Relaxed point defects in RbK3Te4Cu4 (P-3m1)

Each is one defect in a periodic cell, named by the atoms that it adds and removes. Nearby atoms may have rearranged, and its site needn't be the most stable one. Unless it was free, the lattice is the bulk crystal's, which may come from another functional.

One Te vacancy (Cu28K21Rb7Te27, charge +2), relaxed in r2SCAN:
83
Lattice="8.8918 7.7005 0 -2.223 11.5508 0 0 0 20.4698" pbc="T T T"
Cu 4.528 5.161 2.693
Cu 0.013 5.821 2.699
Te 6.741 6.347 2.687
Te 2.346 6.427 2.69
Cu 6.109 8.67 2.701
Cu 2.198 8.951 2.699
Te -0.038 10.168 2.686
Te 4.347 10.324 2.692
Cu 0.571 12.502 2.701
Cu 4.41 12.825 2.69
Te 6.564 14.111 2.693
Te 2.283 14.205 2.69
Cu 6.684 16.619 2.697
K 2.288 3.887 5.312
K 6.605 11.581 5.315
K 6.67 19.184 5.314
K 4.4 7.683 5.385
K 0.013 7.752 5.387
K 2.255 11.514 5.396
K 4.446 15.4 5.366
Cu -0.014 2.579 7.711
Te -0.002 5.129 7.699
Cu 6.654 6.431 7.746
Te 6.673 8.987 7.701
Te -0.008 12.839 7.701
Cu 2.206 14.128 7.747
Cu 6.656 14.13 7.747
Te 4.445 5.132 7.779
Cu 2.207 6.424 7.771
Te 2.222 8.984 7.809
Cu -0.014 10.284 7.778
Cu 4.437 10.278 7.78
Te 4.444 12.837 7.777
Te 6.665 16.688 7.78
K -0.001 0.02 10.282
K 2.214 3.853 10.28
K -0.005 7.687 10.295
K 4.454 7.703 10.297
K 2.223 11.564 10.293
K 6.678 11.553 10.276
K 4.445 15.394 10.297
Te 0.005 2.566 12.75
Cu 0.019 5.121 12.748
Cu 4.464 5.122 12.749
Te 2.229 6.414 12.746
Te 6.677 6.417 12.749
Cu 2.237 8.971 12.749
Te 0.002 10.267 12.748
Te 4.45 10.268 12.747
Cu 0.017 12.822 12.75
Cu 4.46 12.822 12.748
Te 2.225 14.119 12.748
Te 6.672 14.111 12.749
Cu 6.685 8.974 12.75
Cu 6.687 16.668 12.75
K 0.001 0.014 15.219
K 2.216 3.853 15.22
K -0.003 7.688 15.209
K 4.451 7.702 15.208
K 2.221 11.561 15.206
K 6.679 11.552 15.22
K 4.445 15.397 15.204
Te 4.443 5.133 17.709
Cu 2.208 6.426 17.718
Cu 6.652 6.432 17.742
Te 2.221 8.984 17.681
Cu -0.013 10.282 17.709
Cu 4.434 10.277 17.711
Te 4.447 12.835 17.713
Cu 2.21 14.128 17.742
Cu 6.656 14.131 17.742
Te 6.665 16.689 17.707
Cu -0.011 2.579 17.751
Te -0.002 5.13 17.773
Te 6.673 8.99 17.772
Te -0.003 12.837 17.776
Rb 0.014 7.742 20.307
Rb 4.409 7.688 20.309
Rb 2.253 11.519 20.299
Rb 4.45 15.403 20.319
Rb 2.269 3.872 20.38
Rb 6.624 11.566 20.376
Rb 6.67 19.204 20.372

One Te vacancy (Cu28K21Rb7Te27, charge -2), relaxed in r2SCAN:
83
Lattice="8.8918 7.7005 0 -2.223 11.5508 0 0 0 20.4698" pbc="T T T"
Te -0.01 2.576 2.704
Cu -0.005 5.131 2.688
Cu 4.44 5.135 2.686
Te 2.209 6.427 2.697
Te 6.653 6.429 2.687
Cu 2.214 8.987 2.721
Cu 6.663 8.985 2.677
Te -0.016 10.279 2.706
Te 4.435 10.273 2.712
Cu -0.002 12.837 2.696
Cu 4.443 12.833 2.7
Te 2.211 14.127 2.702
Te 6.66 14.125 2.714
Cu 6.66 16.684 2.709
K 2.22 3.861 5.22
K -0.006 7.705 5.221
K 4.433 7.694 5.22
K 8.879 7.7 5.214
K 6.659 11.549 5.22
K 2.214 11.553 5.221
K 4.437 15.409 5.231
Cu -0.013 2.568 7.708
Te 0.006 5.123 7.723
Cu 2.216 6.418 7.727
Cu 6.655 6.415 7.722
Te 2.223 8.979 7.72
Te 6.669 8.969 7.711
Cu -0.011 10.272 7.736
Cu 4.439 10.273 7.73
Te -0.001 12.827 7.723
Te 4.448 12.831 7.736
Cu 2.211 14.12 7.729
Cu 6.663 14.124 7.734
Te 4.44 5.119 7.766
Te 6.671 16.687 7.753
K 0.013 7.675 10.28
K 4.449 7.69 10.293
K 6.693 11.518 10.306
K 2.192 11.572 10.292
K 4.478 15.395 10.288
K 0.022 0.139 10.382
K 2.144 3.749 10.379
Cu -0.015 4.995 12.735
Te 6.715 6.497 12.747
Cu 6.797 9.121 12.664
Te -0.02 10.255 12.733
Cu 4.469 12.806 12.748
Te 2.257 14.133 12.735
Cu 4.505 5.145 12.752
Te 2.2 6.33 12.757
Cu 2.177 8.927 12.752
Te 4.425 10.223 12.75
Te 6.708 14.087 12.751
Cu 6.669 16.661 12.753
Cu -0.122 12.924 12.885
K 0.006 0.105 15.155
K 2.178 3.778 15.183
K 0.019 7.68 15.222
K 4.449 7.687 15.217
K 6.748 11.478 15.155
K 2.15 11.59 15.201
K 4.458 15.391 15.219
Te 4.448 5.121 17.748
Cu 4.447 10.267 17.689
Te 4.451 12.822 17.729
Te 6.668 16.686 17.739
Cu 0.008 2.562 17.77
Te 0.003 5.121 17.765
Cu 2.218 6.414 17.773
Cu 6.661 6.422 17.76
Te 2.23 8.975 17.759
Te 6.679 8.977 17.772
Cu -0.003 10.265 17.776
Te 0.015 12.819 17.795
Cu 2.225 14.116 17.76
Cu 6.664 14.123 17.751
Rb -0.013 7.705 20.45
Rb 4.44 7.699 20.443
Rb 6.658 11.552 20.444
Rb 4.453 15.395 20.447
Rb 2.221 3.847 20.453
Rb -2.223 11.548 20.458
Rb 2.234 11.548 20.457

One Te vacancy (Cu28K21Rb7Te27, charge +1, atomic moments summing to 0.3 μB), relaxed in r2SCAN:
83
Lattice="8.8918 7.7005 0 -2.223 11.5508 0 0 0 20.4698" pbc="T T T"
Cu 4.486 5.18 2.698
Cu -0.014 5.487 2.703
Te 2.26 6.414 2.692
Te 6.695 6.417 2.696
Cu 6.402 8.876 2.701
Cu 2.183 8.959 2.694
Te -0.047 10.196 2.688
Te 4.371 10.287 2.691
Cu 0.433 12.6 2.702
Cu 4.431 12.817 2.692
Te 6.607 14.119 2.697
Te 2.28 14.204 2.691
Cu 6.642 16.657 2.695
K 2.215 3.844 5.216
K 8.883 7.721 5.214
K 6.676 11.537 5.216
K 0.001 7.717 5.298
K 4.432 7.697 5.287
K 2.246 11.53 5.314
K 4.454 15.409 5.3
Cu -0.014 2.58 7.724
Te -0.002 5.132 7.703
Te 4.439 5.13 7.73
Cu 2.207 6.424 7.725
Cu 6.65 6.429 7.721
Te 6.673 8.984 7.71
Cu -0.015 10.281 7.721
Cu 4.439 10.278 7.726
Te -0.006 12.836 7.701
Te 4.449 12.834 7.745
Cu 2.209 14.127 7.723
Cu 6.657 14.131 7.724
Te 6.666 16.691 7.733
Te 2.223 8.983 7.757
K 0.002 0.004 10.25
K 2.22 3.849 10.254
K -0.001 7.694 10.263
K 4.45 7.696 10.262
K 6.675 11.549 10.255
K 2.224 11.557 10.261
K 4.447 15.399 10.26
Te 0.007 2.565 12.748
Cu 0.019 5.121 12.746
Cu 4.464 5.122 12.746
Te 2.229 6.414 12.746
Te 6.676 6.417 12.747
Cu 2.237 8.971 12.746
Cu 6.686 8.974 12.747
Te 0.003 10.266 12.746
Te 4.45 10.266 12.746
Cu 0.018 12.822 12.746
Cu 4.461 12.823 12.746
Te 2.227 14.118 12.747
Te 6.673 14.113 12.748
Cu 6.686 16.669 12.747
K 0.003 0.004 15.245
K 2.221 3.851 15.243
K 0.001 7.693 15.236
K 4.45 7.697 15.236
K 6.674 11.549 15.242
K 2.225 11.554 15.236
K 4.446 15.399 15.237
Te 2.222 8.982 17.733
Cu -0.013 2.578 17.77
Te -0.004 5.129 17.775
Te 4.438 5.129 17.762
Cu 2.205 6.424 17.772
Cu 6.649 6.429 17.77
Te 6.67 8.986 17.772
Cu -0.014 10.281 17.77
Cu 4.436 10.277 17.767
Te -0.002 12.836 17.783
Te 4.45 12.832 17.766
Cu 2.211 14.126 17.77
Cu 6.656 14.132 17.768
Te 6.666 16.691 17.757
Rb 0.001 7.709 20.382
Rb 4.432 7.7 20.392
Rb 2.244 11.532 20.368
Rb 4.455 15.407 20.379
Rb -0.004 0.025 20.462
Rb 2.206 3.836 20.467
Rb 6.682 11.53 20.464

One Te vacancy (Cu28K21Rb7Te27, charge -1, atomic moments summing to 0.5 μB), loosely relaxed in r2SCAN:
83
Lattice="8.8918 7.7005 0 -2.223 11.5508 0 0 0 20.4698" pbc="T T T"
Te 0.001 2.568 2.695
Cu 0.011 5.124 2.711
Cu 4.454 5.124 2.693
Te 2.221 6.418 2.682
Te 6.665 6.419 2.694
Cu 2.23 8.973 2.713
Cu 6.678 8.976 2.691
Te -0.004 10.266 2.693
Te 4.442 10.267 2.691
Cu 0.012 12.822 2.691
Cu 4.455 12.825 2.708
Te 2.221 14.119 2.697
Te 6.668 14.117 2.691
Cu 6.676 16.672 2.701
K 2.22 3.852 5.234
K -0.007 7.702 5.232
K 4.439 7.692 5.232
K 8.886 7.698 5.223
K 2.22 11.55 5.228
K 6.665 11.55 5.228
K 4.44 15.404 5.235
Cu -0.02 2.576 7.729
Te -0.003 5.131 7.721
Te 4.435 5.126 7.746
Cu 2.207 6.423 7.729
Cu 6.649 6.422 7.726
Te 2.221 8.982 7.726
Te 6.666 8.975 7.707
Cu -0.016 10.276 7.716
Cu 4.435 10.275 7.727
Te -0.007 12.832 7.723
Te 4.442 12.83 7.732
Cu 2.206 14.124 7.723
Cu 6.653 14.128 7.724
Te 6.666 16.688 7.74
K 0.004 7.672 10.276
K 4.451 7.701 10.287
K 6.692 11.517 10.312
K 2.205 11.563 10.292
K 4.47 15.402 10.272
K 0.018 0.133 10.383
K 2.142 3.765 10.38
Cu -0.012 5.071 12.731
Cu 4.49 5.145 12.745
Cu 2.174 8.936 12.746
Cu 6.729 9.08 12.663
Te -0.024 10.241 12.727
Cu 4.472 12.805 12.742
Te 2.272 14.132 12.722
Te 6.697 14.101 12.748
Cu 6.655 16.671 12.747
Te 2.206 6.35 12.758
Te 6.695 6.481 12.759
Te 4.412 10.231 12.752
Cu -0.007 12.854 12.88
K 0.009 0.109 15.135
K 6.735 11.484 15.145
K 2.166 3.78 15.154
K 0.005 7.682 15.216
K 4.448 7.697 15.212
K 2.176 11.578 15.21
K 4.458 15.399 15.216
Cu -0.007 2.571 17.775
Te -0.002 5.127 17.765
Te 4.442 5.124 17.756
Cu 2.211 6.42 17.776
Cu 6.653 6.424 17.768
Te 2.224 8.98 17.764
Te 6.672 8.98 17.772
Cu -0.013 10.274 17.761
Cu 4.437 10.274 17.768
Te 0.005 12.827 17.81
Te 4.45 12.827 17.769
Cu 2.215 14.12 17.752
Cu 6.656 14.127 17.771
Te 6.667 16.687 17.758
Rb 2.226 3.849 20.45
Rb -0.005 7.703 20.448
Rb 4.441 7.696 20.447
Rb 2.228 11.547 20.448
Rb 6.661 11.55 20.447
Rb 4.447 15.397 20.441
Rb -2.221 11.546 20.45

One K vacancy (Cu28K20Rb7Te28, charge -1), relaxed in r2SCAN:
83
Lattice="8.8918 7.7005 0 -2.223 11.5508 0 0 0 20.4698" pbc="T T T"
Rb 0 0.001 0.009
Rb 2.234 3.855 0.025
Rb 0 7.69 0.024
Rb 4.438 7.707 0.026
Rb 2.228 11.559 0.021
Rb 6.66 11.551 0.021
Rb 4.451 15.395 0.023
Te -0.003 10.265 2.645
Te 0.011 2.56 2.651
Cu 0.02 5.108 2.702
Cu 4.473 5.131 2.704
Te 2.226 6.417 2.716
Te 6.68 6.421 2.652
Cu 2.227 8.979 2.707
Cu 6.704 8.966 2.707
Te 4.451 10.264 2.71
Cu 0.007 12.812 2.701
Cu 4.461 12.823 2.698
Te 2.226 14.121 2.713
Te 6.675 14.115 2.709
Cu 6.683 16.683 2.699
K 2.18 3.778 5.202
K 4.535 7.704 5.202
K -0.044 7.78 5.202
K 6.716 11.476 5.199
K 2.133 11.551 5.197
K 4.49 15.48 5.199
Cu -0.012 2.574 7.72
Te -0.005 5.142 7.705
Te 4.444 5.138 7.701
Cu 2.208 6.433 7.719
Cu 6.664 6.443 7.718
Te 2.219 8.991 7.705
Cu -0.031 10.291 7.717
Cu 4.444 10.277 7.718
Te 4.443 12.84 7.687
Cu 2.198 14.128 7.72
Cu 6.65 14.149 7.718
Te 6.674 8.989 7.767
Te -0.007 12.837 7.763
Te 6.661 16.698 7.763
K 0.001 0.003 10.213
K 2.22 3.858 10.199
K 0.004 7.703 10.2
K 4.443 7.701 10.198
K 2.23 11.554 10.194
K 6.667 11.561 10.196
K 4.439 15.398 10.196
Cu 0.016 5.124 12.743
Cu 4.462 5.123 12.744
Te 2.227 6.418 12.74
Cu 2.235 8.974 12.743
Cu 6.684 8.976 12.744
Te 4.447 10.268 12.746
Cu 0.017 12.824 12.744
Cu 4.459 12.824 12.743
Te 2.227 14.12 12.747
Te 6.671 14.116 12.748
Cu 6.684 16.672 12.744
Te 0.005 2.568 12.752
Te 6.672 6.418 12.752
Te 0.002 10.268 12.752
K 0 0.001 15.261
K 2.222 3.852 15.258
K 0.001 7.702 15.258
K 4.445 7.701 15.257
K 2.223 11.553 15.259
K 6.667 11.552 15.259
K 4.447 15.401 15.259
Cu -0.015 2.581 17.77
Te -0.004 5.136 17.768
Te 4.441 5.134 17.768
Cu 2.207 6.43 17.774
Cu 6.65 6.431 17.772
Te 2.221 8.987 17.768
Te 6.666 8.987 17.765
Cu -0.017 10.278 17.772
Cu 4.432 10.28 17.769
Te -0.001 12.836 17.766
Te 4.443 12.836 17.778
Cu 2.208 14.131 17.77
Cu 6.652 14.13 17.769
Te 6.662 16.685 17.767

One Cu vacancy (Cu27K21Rb7Te28, charge -1), relaxed in r2SCAN:
83
Lattice="8.8918 7.7005 0 -2.223 11.5508 0 0 0 20.4698" pbc="T T T"
Rb 2.223 3.851 0.018
Rb 0 7.701 0.02
Rb 4.445 7.7 0.021
Rb 8.891 7.699 0.018
Rb 2.223 11.551 0.017
Rb 6.666 11.551 0.015
Rb 4.445 15.401 0.018
Te 0.007 2.565 2.687
Cu 0.017 5.121 2.705
Cu 4.46 5.122 2.701
Te 2.225 6.413 2.701
Te 6.674 6.418 2.71
Cu 2.234 8.971 2.703
Cu 6.686 8.974 2.702
Te -0.002 10.266 2.71
Te 4.45 10.265 2.712
Cu 0.018 12.821 2.701
Cu 4.461 12.821 2.7
Te 2.224 14.119 2.711
Te 6.672 14.112 2.711
Cu 6.683 16.67 2.704
K -0.009 0.073 5.312
K 2.16 3.809 5.313
K -0.009 7.706 5.26
K 4.431 7.688 5.258
K 6.739 11.517 5.315
K 2.235 11.552 5.258
K 4.442 15.397 5.25
Te 4.42 5.092 7.722
Te -0.001 5.167 7.721
Cu 2.195 6.433 7.722
Cu 6.588 6.44 7.721
Te 2.213 8.986 7.719
Te 6.622 8.971 7.72
Cu -0.007 10.274 7.722
Cu 4.424 10.27 7.722
Te 0.026 12.815 7.721
Te 4.49 12.841 7.72
Cu 2.231 14.075 7.725
Cu 6.695 14.172 7.721
Te 6.631 16.726 7.722
K -0.012 0.075 10.129
K 2.158 3.809 10.13
K 6.738 11.515 10.125
K -0.01 7.707 10.18
K 4.431 7.688 10.184
K 2.236 11.55 10.185
K 4.441 15.395 10.192
Cu 0.014 5.121 12.742
Cu 4.458 5.122 12.742
Te 2.223 6.414 12.721
Te 6.673 6.417 12.735
Cu 2.233 8.972 12.741
Cu 6.682 8.972 12.748
Te -0.003 10.268 12.738
Te 4.449 10.266 12.735
Cu 0.014 12.822 12.744
Cu 4.458 12.821 12.742
Te 2.222 14.118 12.737
Te 6.669 14.112 12.737
Cu 6.682 16.67 12.743
Te 0.002 2.564 12.754
K 2.222 3.853 15.237
K -0.001 7.699 15.235
K 4.442 7.699 15.233
K 2.221 11.55 15.234
K 6.664 11.552 15.236
K 4.443 15.401 15.233
K 6.667 19.248 15.241
Cu -0.016 2.581 17.772
Te -0.005 5.136 17.774
Te 4.441 5.135 17.773
Cu 2.206 6.43 17.775
Cu 6.65 6.431 17.772
Te 2.221 8.986 17.774
Te 6.665 8.987 17.775
Cu -0.018 10.277 17.771
Cu 4.432 10.281 17.767
Te -0.003 12.834 17.774
Te 4.44 12.836 17.786
Cu 2.207 14.131 17.77
Cu 6.65 14.129 17.768
Te 6.661 16.684 17.774

One interstitial Te atom (Cu28K21Rb7Te29, charge -2), loosely relaxed in r2SCAN:
85
Lattice="8.8918 7.7005 0 -2.223 11.5508 0 0 0 20.4698" pbc="T T T"
Rb 4.469 7.554 0.009
Rb -2.113 11.642 0.01
Rb 6.525 11.61 0.012
Te 2.225 14.121 0.871
Cu 4.428 4.664 2.608
Cu 4.04 13.032 2.612
Cu 0.392 13.088 2.604
Te 0.024 2.573 2.668
Cu -0.072 5.151 2.674
Te 2.235 6.335 2.663
Te 6.656 6.372 2.666
Cu 2.252 8.888 2.671
Cu 6.667 8.964 2.668
Te 0.079 10.334 2.669
Te 4.42 10.285 2.668
Te 6.591 14.154 2.657
Cu 6.759 16.738 2.669
Te 2.218 14.117 4.284
K 4.468 7.573 5.13
K -2.121 11.628 5.124
K 6.549 11.599 5.128
K 0.007 7.703 5.161
K 1.855 4.03 5.268
K 2.24 11.129 5.272
K 4.802 15.641 5.271
Cu 2.222 14.118 6.962
Cu -0.019 2.573 7.724
Cu 6.652 6.431 7.725
Te 6.669 8.98 7.668
Cu 4.445 10.27 7.724
Te 0 12.848 7.749
Te 4.441 12.827 7.748
Te 4.453 5.121 7.751
Te -0.038 5.151 7.812
Cu 2.223 6.393 7.755
Te 2.227 8.942 7.814
Cu 0.009 10.304 7.762
Cu 6.631 14.136 7.769
Te 6.705 16.709 7.813
K 0.003 0.025 10.207
K 2.276 3.822 10.171
K 0.004 7.699 10.247
K 4.468 7.678 10.207
K 6.646 11.533 10.206
K 2.221 11.602 10.17
K 4.403 15.371 10.165
Te 0.007 2.571 12.724
Cu 0.016 5.121 12.744
Cu 4.468 5.118 12.74
Te 2.233 6.404 12.712
Te 6.68 6.41 12.729
Cu 2.236 8.965 12.745
Cu 6.685 8.97 12.74
Te 0.009 10.273 12.722
Te 4.442 10.259 12.724
Cu 0.016 12.826 12.74
Cu 4.457 12.815 12.741
Te 2.228 14.115 12.725
Te 6.663 14.112 12.72
Cu 6.688 16.669 12.743
K 0.013 0.041 15.24
K 0.002 7.697 15.186
K 4.476 7.671 15.241
K 6.632 11.54 15.234
K 2.279 3.818 15.277
K 2.217 11.614 15.282
K 4.395 15.366 15.274
Te -0.049 5.157 17.578
Te 2.227 8.939 17.58
Te 6.707 16.716 17.579
Cu -0.017 2.576 17.677
Te 4.452 5.102 17.724
Cu 2.223 6.389 17.669
Cu 6.646 6.43 17.678
Cu 0.012 10.314 17.668
Cu 4.442 10.279 17.669
Te 4.418 12.841 17.734
Te 0.015 12.863 17.729
Cu 6.617 14.14 17.661
Te 6.666 8.984 17.772
Cu 2.22 14.123 18.615
Rb 1.758 4.083 20.324
Rb 2.254 11.028 20.316
Rb 4.895 15.69 20.32
Rb 0.004 7.703 20.426

One interstitial Te atom (Cu28K21Rb7Te29, charge -1, atomic moments summing to 0.6 μB), loosely relaxed in r2SCAN:
85
Lattice="8.8918 7.7005 0 -2.223 11.5508 0 0 0 20.4698" pbc="T T T"
Rb 4.464 7.582 0.009
Rb -2.134 11.624 0.009
Rb 6.556 11.595 0.005
Te 2.225 14.112 1.168
Te 0.029 2.568 2.675
Cu 4.446 4.722 2.694
Cu -0.066 5.145 2.676
Te 2.235 6.337 2.673
Te 6.652 6.372 2.677
Cu 2.255 8.892 2.675
Cu 6.668 8.965 2.698
Te 0.074 10.319 2.676
Te 4.421 10.288 2.676
Cu 0.337 13.043 2.697
Cu 4.109 13.003 2.696
Te 6.598 14.152 2.671
Cu 6.748 16.734 2.675
Te 2.223 14.115 4.334
K 4.461 7.597 5.15
K -2.141 11.618 5.142
K 6.568 11.589 5.148
K 0.005 7.7 5.181
K 1.821 4.054 5.296
K 2.237 11.099 5.29
K 4.831 15.646 5.288
Cu 2.214 14.125 7.149
Cu -0.027 2.58 7.725
Te 4.452 5.13 7.727
Cu 6.659 6.435 7.722
Te 6.667 8.982 7.674
Cu 4.439 10.267 7.724
Te -0.007 12.846 7.724
Te 4.443 12.827 7.72
Te -0.049 5.151 7.832
Cu 2.208 6.391 7.783
Te 2.228 8.938 7.831
Cu 0.016 10.298 7.78
Cu 6.628 14.148 7.79
Te 6.707 16.714 7.836
K 0.003 0.029 10.217
K 2.266 3.825 10.186
K 4.474 7.681 10.217
K 6.642 11.532 10.217
K 2.22 11.599 10.182
K 4.407 15.377 10.18
K 0.004 7.699 10.266
Te 0.006 2.571 12.714
Cu 0.016 5.122 12.731
Cu 4.469 5.119 12.73
Te 2.233 6.405 12.708
Te 6.68 6.412 12.716
Cu 2.238 8.966 12.732
Cu 6.686 8.972 12.729
Te 0.01 10.273 12.716
Te 4.444 10.26 12.715
Cu 0.017 12.827 12.729
Cu 4.459 12.815 12.728
Te 2.231 14.116 12.717
Te 6.664 14.113 12.714
Cu 6.688 16.671 12.731
K 0.008 0.034 15.209
K 2.258 3.83 15.235
K 0.002 7.701 15.171
K 4.469 7.675 15.21
K 6.643 11.537 15.208
K 2.224 11.583 15.234
K 4.422 15.383 15.236
Te -0.048 5.154 17.594
Te 2.233 8.937 17.599
Te 6.706 16.717 17.6
Cu -0.028 2.586 17.67
Te 4.453 5.132 17.711
Cu 2.204 6.394 17.656
Cu 6.665 6.438 17.671
Cu 0.02 10.291 17.661
Cu 4.439 10.267 17.669
Te -0.006 12.844 17.719
Te 4.441 12.83 17.718
Cu 6.63 14.152 17.656
Te 6.668 8.984 17.765
Cu 2.21 14.129 17.941
Rb 1.836 4.046 20.286
Rb 2.242 11.119 20.283
Rb 4.814 15.64 20.287
Rb 0.003 7.702 20.426

One interstitial Rb atom (Cu28K21Rb8Te28, charge +1), relaxed in r2SCAN:
85
Lattice="8.8918 7.7005 0 -2.223 11.5508 0 0 0 20.4698" pbc="T T T"
Rb 0.039 0.075 0.003
Rb 1.677 4.151 0.017
Rb 4.493 7.626 0.007
Rb 2.258 10.909 0.013
Rb 6.583 11.543 0.008
Rb 4.973 15.722 0.017
Te 2.235 6.412 2.731
Te 6.677 6.423 2.744
Cu 6.687 8.974 2.704
Te 0.006 10.274 2.725
Te 6.669 14.115 2.737
Te 0.005 2.563 2.751
Cu 0.001 5.13 2.796
Cu 4.473 5.1 2.793
Cu 2.24 8.953 2.797
Te 4.455 10.26 2.76
Cu 0.039 12.84 2.792
Cu 4.442 12.826 2.794
Cu 6.703 16.682 2.793
Te 2.232 14.119 3.128
K 0.009 0.013 5.273
K 2.168 3.88 5.326
K 0.005 7.701 5.281
K 4.453 7.684 5.276
K 2.222 11.487 5.324
K 6.657 11.551 5.276
K 4.504 15.438 5.325
Cu -0.016 2.58 7.738
Cu 2.208 6.423 7.743
Cu 6.655 6.431 7.738
Te 6.667 8.986 7.735
Cu -0.007 10.279 7.745
Cu 4.433 10.278 7.736
Te -0.003 12.835 7.75
Cu 2.209 14.13 7.726
Cu 6.651 14.135 7.744
Te -0.01 5.139 7.755
Te 4.444 5.134 7.752
Te 2.225 8.976 7.756
Te 4.444 12.835 7.755
Te 6.672 16.693 7.755
K -0.001 0.003 10.236
K 2.23 3.845 10.24
K 0.002 7.701 10.241
K 4.451 7.699 10.236
K 6.667 11.547 10.235
K 2.223 11.559 10.241
K 4.441 15.398 10.24
Te 0.002 2.567 12.729
Cu 0.016 5.122 12.738
Cu 4.463 5.121 12.745
Te 2.229 6.415 12.723
Te 6.675 6.418 12.728
Cu 2.236 8.97 12.741
Cu 6.684 8.973 12.742
Te 0 10.267 12.726
Te 4.449 10.262 12.731
Cu 0.015 12.824 12.746
Cu 4.459 12.82 12.745
Te 6.671 14.111 12.726
Cu 6.685 16.67 12.739
Te 2.226 14.116 12.771
K -0.003 0.031 15.194
K 2.181 3.868 15.177
K -0.003 7.699 15.158
K 4.47 7.681 15.192
K 2.222 11.512 15.174
K 6.643 11.532 15.195
K 4.48 15.42 15.171
Cu 2.207 14.13 17.365
Te 2.231 8.927 17.643
Te 6.705 16.724 17.639
Cu -0.035 2.587 17.731
Te -0.068 5.148 17.653
Te 4.447 5.122 17.749
Cu 2.185 6.381 17.668
Cu 6.667 6.434 17.722
Cu 0.032 10.289 17.662
Cu 4.428 10.258 17.713
Te 0 12.849 17.746
Cu 6.617 14.165 17.666
Te 6.662 8.984 17.791
Te 4.426 12.83 17.757
Rb 2.215 14.101 20.283
Rb -0.002 7.702 20.439

One interstitial K atom (Cu28K22Rb7Te28, charge +1), relaxed in r2SCAN:
85
Lattice="8.8918 7.7005 0 -2.223 11.5508 0 0 0 20.4698" pbc="T T T"
Rb 0.027 0.063 0.009
Rb 1.745 4.117 0.032
Rb 4.489 7.642 0.012
Rb 2.249 10.995 0.036
Rb 6.6 11.539 0.012
Rb 4.906 15.678 0.034
Te 0.001 2.563 2.748
Cu 4.471 5.112 2.705
Te 2.235 6.419 2.73
Te 6.677 6.426 2.747
Cu 6.688 8.974 2.705
Te 0 10.269 2.73
Cu 0.028 12.833 2.701
Cu 4.454 12.819 2.707
Te 6.674 14.112 2.741
Cu 0.007 5.128 2.788
Cu 2.239 8.96 2.787
Te 4.456 10.257 2.756
Cu 6.697 16.678 2.781
Te 2.233 14.118 2.934
K 0.007 0.011 5.266
K 2.193 3.866 5.295
K 0.004 7.7 5.273
K 4.45 7.688 5.268
K 2.221 11.514 5.292
K 6.659 11.552 5.269
K 4.481 15.422 5.296
Cu -0.015 2.58 7.73
Te -0.006 5.138 7.745
Te 4.445 5.134 7.743
Cu 2.209 6.426 7.732
Cu 6.655 6.43 7.73
Te 2.224 8.981 7.743
Te 6.667 8.985 7.734
Cu -0.01 10.279 7.73
Cu 4.434 10.278 7.729
Te -0.002 12.835 7.742
Te 4.444 12.836 7.745
Cu 2.21 14.13 7.727
Cu 6.652 14.132 7.733
Te 6.669 16.689 7.744
K 0 0.001 10.235
K 2.228 3.847 10.239
K 0.002 7.701 10.238
K 4.45 7.699 10.236
K 6.668 11.547 10.235
K 2.224 11.556 10.239
K 4.444 15.399 10.24
Te 0.001 2.566 12.738
Cu 0.016 5.122 12.743
Cu 4.463 5.121 12.747
Te 2.228 6.415 12.729
Te 6.675 6.417 12.74
Cu 2.236 8.97 12.745
Cu 6.684 8.972 12.748
Te 0.002 10.268 12.735
Te 4.449 10.262 12.739
Cu 0.016 12.825 12.748
Cu 4.46 12.82 12.746
Te 6.672 14.111 12.734
Cu 6.686 16.67 12.745
Te 2.227 14.116 12.776
K 0.003 0.032 15.209
K 2.18 3.869 15.191
K -0.001 7.699 15.179
K 4.464 7.676 15.21
K 2.223 11.509 15.191
K 6.644 11.536 15.211
K 4.485 15.418 15.185
Cu 2.209 14.129 17.37
Te -0.061 5.145 17.684
Cu 2.187 6.385 17.701
Te 2.23 8.933 17.675
Cu 0.025 10.287 17.705
Cu 6.621 14.163 17.713
Te 6.698 16.723 17.674
Cu -0.029 2.585 17.766
Te 4.444 5.112 17.791
Cu 6.66 6.432 17.759
Te 6.663 8.984 17.789
Cu 4.427 10.264 17.753
Te 4.421 12.838 17.805
Te 0.012 12.85 17.794
K 2.214 14.106 20.187
Rb -0.002 7.701 20.452
